Relaxed surfaces of Ca2HfO4 (Pbam)

Miller indices refer to the conventional cell with roughly a = 5.7 Å, b = 9.8 Å, c = 3.3 Å. A slab's termination, or an adsorbate's site, needn't be the most stable one. Unless it was free, the lattice is the bulk crystal's, which may come from another functional.

A (010) slab with H2O added as an adsorbate (Ca8H2Hf4O17), relaxed in r2SCAN with the first 10 atoms held:
31
Lattice="-6.5261 0 0 -3.263 -5.7093 0 0 0 23.7546" pbc="T T F"
O -8.16 -4.672 6.386
O -4.897 -4.672 6.386
Ca -6.528 -3.336 6.628
Ca -3.265 -3.336 6.627
O -6.528 -1.344 7.7
O -3.265 -1.344 7.7
Hf -4.896 -0.035 8.109
Hf -1.633 -0.035 8.11
O -6.529 -4.463 8.681
O -3.265 -4.463 8.681
Ca -6.525 -2.472 10.014
Ca -3.268 -2.473 10.014
O -4.897 -0.797 10.039
O -1.634 -0.801 10.036
Ca -6.523 -5.33 11.243
Ca -3.271 -5.33 11.245
O -8.16 -3.653 11.206
O -4.897 -3.638 11.202
O -6.55 -1.607 12.608
O -3.243 -1.608 12.606
Hf -8.16 -2.894 13.108
Hf -4.898 -2.913 13.147
O -6.519 -4.224 13.507
O -3.277 -4.225 13.509
Ca -6.505 -0.479 14.708
Ca -3.286 -0.477 14.705
O -4.896 -1.867 14.878
O -1.634 -1.948 14.971
H -8.157 -3.526 15.707
O -8.153 -4.491 16.036
H -8.16 -4.411 16.994

A (010) slab with H2O added as an adsorbate (Ca8H2Hf4O17), relaxed in r2SCAN with the first 10 atoms held:
31
Lattice="-6.5261 0 0 -3.263 -5.7093 0 0 0 23.7546" pbc="T T F"
O -8.16 -4.672 6.386
O -4.897 -4.672 6.386
Ca -6.528 -3.336 6.628
Ca -3.265 -3.336 6.627
O -6.528 -1.344 7.7
O -3.265 -1.344 7.7
Hf -4.896 -0.035 8.109
Hf -1.633 -0.035 8.11
O -6.529 -4.463 8.681
O -3.265 -4.463 8.681
Ca -6.512 -2.475 10.004
Ca -3.282 -2.476 10.002
O -4.896 -0.796 10.041
O -1.634 -0.808 10.036
O -8.16 -3.677 11.158
O -4.897 -3.613 11.234
Ca -6.507 -5.34 11.263
Ca -3.287 -5.34 11.262
O -6.584 -1.599 12.63
O -3.207 -1.597 12.636
Hf -8.159 -2.942 13.012
Hf -4.897 -2.87 13.208
O -6.545 -4.209 13.48
O -3.248 -4.208 13.477
Ca -6.594 -0.385 14.779
Ca -3.205 -0.389 14.784
O -4.9 -1.766 14.888
O -1.635 -2.079 15.005
H -1.619 -2.544 15.843
O -4.898 -5.111 16.049
H -4.906 -4.164 16.208

A (010) slab with NH3 added as an adsorbate (Ca8H3Hf4NO16), relaxed in r2SCAN with the first 10 atoms held:
32
Lattice="-6.5261 0 0 -3.263 -5.7093 0 0 0 23.7546" pbc="T T F"
O -8.16 -4.672 6.386
O -4.897 -4.672 6.386
Ca -6.528 -3.336 6.628
Ca -3.265 -3.336 6.627
O -6.528 -1.344 7.7
O -3.265 -1.344 7.7
Hf -4.896 -0.035 8.109
Hf -1.633 -0.035 8.11
O -6.529 -4.463 8.681
O -3.265 -4.463 8.681
Ca -6.512 -2.474 10.005
Ca -3.28 -2.475 10.005
O -4.897 -0.796 10.041
O -1.633 -0.807 10.035
O -8.158 -3.683 11.166
O -4.896 -3.609 11.231
Ca -6.504 -5.339 11.258
Ca -3.289 -5.339 11.264
O -6.593 -1.595 12.627
O -3.2 -1.596 12.619
Hf -8.159 -2.941 13.018
Hf -4.896 -2.847 13.199
O -6.53 -4.197 13.495
O -3.262 -4.199 13.493
Ca -6.587 -0.376 14.797
Ca -3.195 -0.373 14.788
O -4.89 -1.732 14.871
O -1.632 -2.081 15.005
H -1.671 -2.574 15.826
N -4.895 -5.081 16.277
H -4.882 -4.065 16.336
H -4.933 -5.389 17.247

A (010) slab with NH3 added as an adsorbate (Ca8H3Hf4NO16), relaxed in r2SCAN with the first 10 atoms held:
32
Lattice="-6.5261 0 0 -3.263 -5.7093 0 0 0 23.7546" pbc="T T F"
O -8.16 -4.672 6.386
O -4.897 -4.672 6.386
Ca -6.528 -3.336 6.628
Ca -3.265 -3.336 6.627
O -6.528 -1.344 7.7
O -3.265 -1.344 7.7
Hf -4.896 -0.035 8.109
Hf -1.633 -0.035 8.11
O -6.529 -4.463 8.681
O -3.265 -4.463 8.681
Ca -6.528 -2.468 10.019
Ca -3.265 -2.478 10.02
O -4.896 -0.8 10.036
O -1.634 -0.8 10.037
Ca -6.529 -5.327 11.218
O -8.154 -3.651 11.21
O -4.902 -3.65 11.211
Ca -3.265 -5.331 11.257
O -6.528 -1.615 12.593
O -3.266 -1.604 12.585
Hf -8.154 -2.895 13.132
Hf -4.903 -2.895 13.132
O -3.264 -4.217 13.501
O -6.529 -4.208 13.554
Ca -3.265 -0.498 14.617
Ca -6.529 -0.46 14.749
O -4.884 -1.87 14.907
O -1.646 -1.87 14.904
H -2.49 -3.557 16.129
H -4.06 -3.545 16.129
N -3.279 -4.14 16.427
H -3.279 -4.127 17.442

A (010) slab with NH3 added as an adsorbate (Ca8H3Hf4NO16), relaxed in r2SCAN with the first 10 atoms held:
32
Lattice="-6.5261 0 0 -3.263 -5.7093 0 0 0 23.7546" pbc="T T F"
O -8.16 -4.672 6.386
O -4.897 -4.672 6.386
Ca -6.528 -3.336 6.628
Ca -3.265 -3.336 6.627
O -6.528 -1.344 7.7
O -3.265 -1.344 7.7
Hf -4.896 -0.035 8.109
Hf -1.633 -0.035 8.11
O -6.529 -4.463 8.681
O -3.265 -4.463 8.681
Ca -6.525 -2.473 10.02
Ca -3.269 -2.472 10.021
O -4.897 -0.798 10.036
O -1.633 -0.802 10.037
Ca -6.531 -5.329 11.236
Ca -3.263 -5.328 11.236
O -4.897 -3.664 11.207
O -8.16 -3.64 11.216
O -6.518 -1.603 12.589
O -3.277 -1.606 12.587
Hf -4.897 -2.924 13.146
Hf -1.634 -2.859 13.122
O -6.54 -4.204 13.537
O -3.252 -4.205 13.54
Ca -6.47 -0.481 14.67
Ca -3.329 -0.481 14.672
O -4.901 -1.936 14.905
O -1.635 -1.796 14.89
H -2.308 -3.787 16.014
H -7.286 -3.849 16.055
N -8.09 -4.449 16.252
H -8.119 -4.566 17.26
